Relaxed structures: LaZrNi8B2

One point defect at a time was put into LaZrNi8B2: B vacancy; Zr-on-Ni antisite (6-fold site); La-on-Ni antisite (6-fold site). The perfect cell has 36 atoms. Its lattice was held, and the atoms relaxed.

LaZrNi8B2 (P6/mmm), relaxed in r2SCAN+rVV10:
{"group": "P6/mmm", "cell": {"a": 4.908, "c": 6.933}, "sites": [["B", "2d", "1/3", "2/3", 0.5], ["La", "1a", 0, 0, 0], ["Ni", "2c", "1/3", "2/3", 0], ["Ni", "6i", 0, 0.5, 0.2967], ["Zr", "1b", 0, 0, 0.5]]}

A neutral B vacancy in LaZrNi8B2 (P6/mmm), 36-atom cell, relaxed in r2SCAN:
{"group": "R32", "cell": {"a": 8.53, "c": 20.862}, "sites": [["B", "6c", 0, 0, 0.1662], ["B", "9e", 0, 0.3218, 0.5], ["La", "9d", 0, 0.6689, 0], ["Ni", "3a", 0, 0, 0], ["Ni", "6c", 0, 0, 0.3326], ["Ni", "9d", 0, 0.3379, 0], ["Ni", "18f", 0.0003, 0.162, 0.4321], ["Ni", "18f", 0.0012, 0.1681, 0.2331], ["Ni", "18f", 0.0014, 0.1685, 0.0996], ["Zr", "9e", 0, 0.6711, 0.5]]}

A neutral B vacancy in LaZrNi8B2 (P6/mmm), 36-atom cell, relaxed in PBEsol:
{"group": "R32", "cell": {"a": 8.476, "c": 20.791}, "sites": [["B", "6c", 0, 0, 0.3337], ["B", "9d", 0, 0.324, 0], ["La", "9e", 0, 0.6685, 0.5], ["Ni", "3b", 0, 0, 0.5], ["Ni", "6c", 0, 0, 0.167], ["Ni", "9e", 0, 0.3378, 0.5], ["Ni", "18f", 0.0003, 0.1622, 0.9324], ["Ni", "18f", 0.001, 0.1678, 0.7337], ["Ni", "18f", 0.0012, 0.1682, 0.599], ["Zr", "9d", 0, 0.6703, 0]]}

A neutral B vacancy in LaZrNi8B2 (P6/mmm), 36-atom cell, relaxed in r2SCAN+rVV10:
{"group": "R32", "cell": {"a": 8.501, "c": 20.8}, "sites": [["B", "6c", 0, 0, 0.3338], ["B", "9d", 0, 0.3223, 0], ["La", "9e", 0, 0.6688, 0.5], ["Ni", "3b", 0, 0, 0.5], ["Ni", "6c", 0, 0, 0.1673], ["Ni", "9e", 0, 0.3379, 0.5], ["Ni", "18f", 0.0003, 0.1619, 0.9321], ["Ni", "18f", 0.0011, 0.168, 0.7334], ["Ni", "18f", 0.0014, 0.1684, 0.5993], ["Zr", "9d", 0, 0.6706, 0]]}

A neutral Zr-on-Ni antisite (6-fold site) in LaZrNi8B2 (P6/mmm), 36-atom cell, relaxed in r2SCAN:
{"group": "R32", "cell": {"a": 8.53, "c": 20.862}, "sites": [["B", "3a", 0, 0, 0], ["B", "6c", 0, 0, 0.33], ["B", "9d", 0, 0.3262, 0], ["La", "9e", 0, 0.6367, 0.5], ["Ni", "6c", 0, 0, 0.1674], ["Ni", "9e", 0, 0.3098, 0.5], ["Ni", "18f", 0.0013, 0.168, 0.6033], ["Ni", "18f", 0.0019, 0.1706, 0.2657], ["Ni", "18f", 0.0044, 0.1678, 0.0681], ["Zr", "3b", 0, 0, 0.5], ["Zr", "9d", 0, 0.666, 0]]}

A neutral Zr-on-Ni antisite (6-fold site) in LaZrNi8B2 (P6/mmm), 36-atom cell, relaxed in PBEsol:
{"group": "R32", "cell": {"a": 8.476, "c": 20.791}, "sites": [["B", "3a", 0, 0, 0], ["B", "6c", 0, 0, 0.3301], ["B", "9d", 0, 0.3255, 0], ["La", "9e", 0, 0.6384, 0.5], ["Ni", "6c", 0, 0, 0.1676], ["Ni", "9e", 0, 0.3116, 0.5], ["Ni", "18f", 0.0013, 0.1681, 0.603], ["Ni", "18f", 0.0017, 0.1706, 0.2653], ["Ni", "18f", 0.0045, 0.1678, 0.0688], ["Zr", "3b", 0, 0, 0.5], ["Zr", "9d", 0, 0.6664, 0]]}

A neutral Zr-on-Ni antisite (6-fold site) in LaZrNi8B2 (P6/mmm), 36-atom cell, relaxed in r2SCAN+rVV10:
{"group": "R32", "cell": {"a": 8.501, "c": 20.8}, "sites": [["B", "3a", 0, 0, 0], ["B", "6c", 0, 0, 0.3301], ["B", "9d", 0, 0.3259, 0], ["La", "9e", 0, 0.6376, 0.5], ["Ni", "6c", 0, 0, 0.1675], ["Ni", "9e", 0, 0.3109, 0.5], ["Ni", "18f", 0.0013, 0.1681, 0.6031], ["Ni", "18f", 0.0018, 0.1706, 0.2655], ["Ni", "18f", 0.0044, 0.1678, 0.0685], ["Zr", "3b", 0, 0, 0.5], ["Zr", "9d", 0, 0.6661, 0]]}

A neutral La-on-Ni antisite (6-fold site) in LaZrNi8B2 (P6/mmm), 36-atom cell, relaxed in r2SCAN:
{"group": "R32", "cell": {"a": 8.53, "c": 20.862}, "sites": [["B", "3a", 0, 0, 0], ["B", "6c", 0, 0, 0.3297], ["B", "9d", 0, 0.3246, 0], ["La", "3b", 0, 0, 0.5], ["La", "9e", 0, 0.6398, 0.5], ["Ni", "6c", 0, 0, 0.1673], ["Ni", "9e", 0, 0.3254, 0.5], ["Ni", "18f", 0.001, 0.1699, 0.2651], ["Ni", "18f", 0.0012, 0.1705, 0.605], ["Ni", "18f", 0.0034, 0.167, 0.0684], ["Zr", "9d", 0, 0.6672, 0]]}

A neutral La-on-Ni antisite (6-fold site) in LaZrNi8B2 (P6/mmm), 36-atom cell, relaxed in PBEsol:
{"group": "R32", "cell": {"a": 8.476, "c": 20.791}, "sites": [["B", "3a", 0, 0, 0], ["B", "6c", 0, 0, 0.3298], ["B", "9d", 0, 0.3238, 0], ["La", "3b", 0, 0, 0.5], ["La", "9e", 0, 0.642, 0.5], ["Ni", "6c", 0, 0, 0.1675], ["Ni", "9e", 0, 0.326, 0.5], ["Ni", "18f", 0.0006, 0.1697, 0.2648], ["Ni", "18f", 0.0012, 0.1704, 0.6045], ["Ni", "18f", 0.0034, 0.1669, 0.0691], ["Zr", "9d", 0, 0.6676, 0]]}

A neutral La-on-Ni antisite (6-fold site) in LaZrNi8B2 (P6/mmm), 36-atom cell, relaxed in r2SCAN+rVV10:
{"group": "R32", "cell": {"a": 8.501, "c": 20.8}, "sites": [["B", "3a", 0, 0, 0], ["B", "6c", 0, 0, 0.3298], ["B", "9d", 0, 0.3244, 0], ["La", "3b", 0, 0, 0.5], ["La", "9e", 0, 0.6408, 0.5], ["Ni", "6c", 0, 0, 0.1673], ["Ni", "9e", 0, 0.3259, 0.5], ["Ni", "18f", 0.0009, 0.1698, 0.2649], ["Ni", "18f", 0.0011, 0.1705, 0.6047], ["Ni", "18f", 0.0034, 0.1669, 0.0687], ["Zr", "9d", 0, 0.6673, 0]]}
